Relaxed surfaces of HOCd6S5Cl (P21/m)

Miller indices refer to the conventional cell with roughly a = 4.1 Å, b = 4.1 Å, c = 36.8 Å, beta = 92.3°. A slab's termination, or an adsorbate's site, needn't be the most stable one. Unless it was free, the lattice is the bulk crystal's, which may come from another functional.

A (001) slab (12 Cd, 2 Cl, 2 H, 2 O and 10 S atoms), relaxed in r2SCAN+rVV10:
28
Lattice="4.1005 0 0 0 4.14 0 0 0 48.9753" pbc="T T F"
Cl 3.075 3.925 6.884
Cd 3.075 1.855 8.294
S 1.025 1.851 9.762
Cd 1.025 3.921 11.223
S 3.075 3.914 12.707
Cd 3.075 1.844 14.167
S 1.025 1.836 15.65
Cd 1.025 3.906 17.111
S 3.075 3.885 18.594
Cd 3.075 1.81 20.054
S 1.025 1.859 21.537
Cd 1.025 3.976 23.012
H 3.075 2.39 23.751
O 3.075 3.35 23.856
O 1.025 0.79 25.119
H 1.025 1.75 25.224
Cd 3.075 0.164 25.963
S 3.075 2.281 27.438
Cd 1.025 2.33 28.922
S 1.025 0.255 30.382
Cd 3.075 0.234 31.864
S 3.075 2.304 33.325
Cd 1.025 2.296 34.808
S 1.025 0.226 36.269
Cd 3.075 0.219 37.753
S 3.075 2.289 39.213
Cd 1.025 2.285 40.681
Cl 1.025 0.215 42.091

A (001) slab (24 Cd, 4 Cl, 4 H, 4 O and 20 S atoms), relaxed in r2SCAN+rVV10 with the first 32 atoms held:
56
Lattice="4.1005 0 0 0 4.14 0 0 0 85.4835" pbc="T T F"
H 3.075 2.413 23.736
O 3.075 3.368 23.839
O 1.025 0.772 25.136
H 1.025 1.727 25.24
Cd 3.075 0.157 25.958
S 3.075 2.278 27.409
Cd 1.025 2.336 28.868
S 1.025 0.261 30.301
Cd 3.075 0.256 31.757
S 3.075 2.327 33.19
Cd 1.025 2.327 34.646
S 1.025 0.257 36.08
Cd 3.075 0.256 37.536
S 3.075 2.326 38.972
Cd 1.025 2.325 40.42
Cl 1.025 0.255 41.785
Cl 3.075 2.323 43.698
Cd 3.075 0.253 45.064
S 1.025 0.252 46.512
Cd 1.025 2.322 47.947
S 3.075 2.322 49.404
Cd 3.075 0.252 50.837
S 1.025 0.252 52.293
Cd 1.025 2.322 53.727
S 3.075 2.318 55.183
Cd 3.075 0.243 56.615
S 1.025 0.301 58.074
Cd 1.025 2.422 59.525
H 3.075 0.852 60.244
O 3.075 1.806 60.347
O 1.025 3.351 61.644
H 1.025 0.165 61.748
Cl 3.075 3.9 6.866
Cd 3.075 1.832 8.278
S 1.025 1.831 9.75
Cd 1.025 3.901 11.213
S 3.075 3.898 12.699
Cd 3.075 1.829 14.162
S 1.025 1.826 15.646
Cd 1.025 3.898 17.108
S 3.075 3.885 18.591
Cd 3.075 1.811 20.052
S 1.025 1.866 21.536
Cd 1.025 3.986 23.008
Cd 3.075 2.733 62.476
S 3.075 0.712 63.948
Cd 1.025 0.768 65.432
S 1.025 2.833 66.892
Cd 3.075 2.82 68.375
S 3.075 0.753 69.837
Cd 1.025 0.749 71.321
S 1.025 2.82 72.785
Cd 3.075 2.817 74.27
S 3.075 0.748 75.733
Cd 1.025 0.747 77.205
Cl 1.025 2.818 78.618
